Relaxed crystal structures

Sr2ScHO3 (I4mm), relaxed in r2SCAN:
{"group": "I4mm", "cell": {"a": 4.065, "c": 12.703}, "sites": [["Sr", "2a", 0, 0, 0], ["Sr", "2a", 0, 0, 0.2715], ["Sc", "2a", 0, 0, 0.624], ["O", "2a", 0, 0, 0.4653], ["O", "4b", 0, 0.5, 0.1439], ["H", "2a", 0, 0, 0.8076]]}

Ba2ScHO3 (I4mm), relaxed in r2SCAN:
{"group": "I4mm", "cell": {"a": 4.154, "c": 13.579}, "sites": [["Ba", "2a", 0, 0, 0], ["Ba", "2a", 0, 0, 0.2732], ["Sc", "2a", 0, 0, 0.6244], ["O", "2a", 0, 0, 0.4756], ["O", "4b", 0, 0.5, 0.1433], ["H", "2a", 0, 0, 0.7998]]}

Sr2ScO3F (I4mm), relaxed in r2SCAN:
{"group": "I4mm", "cell": {"a": 4.057, "c": 12.692}, "sites": [["Sr", "2a", 0, 0, 0], ["Sr", "2a", 0, 0, 0.2724], ["Sc", "2a", 0, 0, 0.6247], ["O", "2a", 0, 0, 0.4658], ["O", "4b", 0, 0.5, 0.1452], ["F", "2a", 0, 0, 0.8105]]}

ScNbO3F2 (Pc), relaxed in r2SCAN:
{"group": "Pc", "cell": {"a": 3.985, "b": 6.306, "c": 7.303, "beta": 89.88}, "sites": [["Nb", "2a", 0.05, 0.0374, 0.12], ["Sc", "2a", -0.0155, 0.4446, 0.8679], ["O", "2a", 0.4975, 0.0095, 0.114], ["F", "2a", 0.4864, 0.4431, 0.8607], ["F", "2a", -0.0102, 0.706, 0.0428], ["O", "2a", 0.0013, 0.3284, 0.1599], ["O", "2a", -0.0114, 0.1085, 0.8575]]}

ScTaO3F2 (Pc), relaxed in r2SCAN:
{"group": "Pc", "cell": {"a": 3.936, "b": 6.303, "c": 7.339, "beta": 89.92}, "sites": [["Ta", "2a", 0.04, 0.0366, 0.12], ["Sc", "2a", 0, 0.446, 0.8706], ["O", "2a", 0.5096, 0.0083, 0.116], ["F", "2a", 0.5009, 0.4424, 0.86], ["F", "2a", 0.0025, 0.7081, 0.0433], ["O", "2a", 0.0106, 0.329, 0.1618], ["O", "2a", 0.0022, 0.1084, 0.8593]]}

ScTaO3F2 (Pba2), relaxed in r2SCAN:
{"group": "Pba2", "cell": {"a": 12.542, "b": 7.474, "c": 3.9}, "sites": [["Ta", "4c", 0.7535, -0.0102, 0.04], ["Sc", "4c", 0.9734, 0.7804, 0.009], ["O", "4c", 0.7403, -0.0226, 0.517], ["F", "4c", 0.9711, 0.7362, 0.5094], ["O", "4c", 0.9016, 0.0406, 0.017], ["O", "4c", 0.8039, 0.7338, 0.0116], ["F", "4c", 0.9069, 0.4155, 0.0109]]}

ScTaO3F2 (Pba2), relaxed in PBE0:
{"group": "Pba2", "cell": {"a": 12.532, "b": 7.494, "c": 3.903}, "sites": [["Ta", "4c", 0.753, -0.0108, 0.0425], ["Sc", "4c", 0.9736, 0.783, 0.0082], ["O", "4c", 0.7406, -0.0226, 0.5158], ["F", "4c", 0.9727, 0.7413, 0.5088], ["O", "4c", 0.9012, 0.0387, 0.0165], ["O", "4c", 0.8039, 0.7329, 0.0118], ["F", "4c", 0.9063, 0.4121, 0.0099]]}

ScTaO3F2 (P21/c), no spin, relaxed in r2SCAN:
{"group": "P2_1/c", "cell": {"a": 3.903, "b": 12.54, "c": 7.469, "beta": 89.99}, "sites": [["Ta", "4e", 0.0358, 0.7536, -0.0103], ["Sc", "4e", -0.0052, 0.9733, 0.7802], ["O", "4e", 0.5106, 0.7403, -0.0224], ["F", "4e", 0.4954, 0.9712, 0.7364], ["O", "4e", 0.0129, 0.9017, 0.0407], ["O", "4e", 0.0025, 0.8038, 0.7339], ["F", "4e", 0.0044, 0.9069, 0.4159]]}

Sr2ScO3Cl (I4mm), relaxed in r2SCAN:
{"group": "I4mm", "cell": {"a": 4.022, "c": 15.608}, "sites": [["Sr", "2a", 0, 0, 0], ["Sr", "2a", 0, 0, 0.2334], ["Sc", "2a", 0, 0, 0.6109], ["O", "2a", 0, 0, 0.4868], ["O", "4b", 0, 0.5, 0.137], ["Cl", "2a", 0, 0, 0.8126]]}

ScTaO3F2 (Cc), relaxed in r2SCAN:
{"group": "Cc", "cell": {"a": 12.993, "b": 4.907, "c": 5.62, "beta": 105.04}, "sites": [["Ta", "4a", 0.146, 0.2602, 0.265], ["Sc", "4a", 0.8469, 0.2473, 0.2302], ["F", "4a", -0.0012, 0.098, 0.2461], ["O", "4a", 0.1004, 0.4556, 0.9783], ["F", "4a", 0.8931, 0.4233, 0.5609], ["O", "4a", 0.2867, 0.4132, 0.3753], ["O", "4a", 0.6954, 0.4411, 0.1206]]}

ScTaO3F2 (C2/c), relaxed in r2SCAN:
{"group": "C2/c", "cell": {"a": 8.962, "b": 6.119, "c": 7.414, "beta": 114.82}, "sites": [["Ta", "4a", 0, 0, 0], ["Sc", "4e", 0, 0.5338, 0.25], ["O", "4e", 0, 0.8946, 0.25], ["O", "8f", -0.0223, 0.3015, 0.048], ["F", "8f", 0.2438, 0.0403, 0.1325]]}
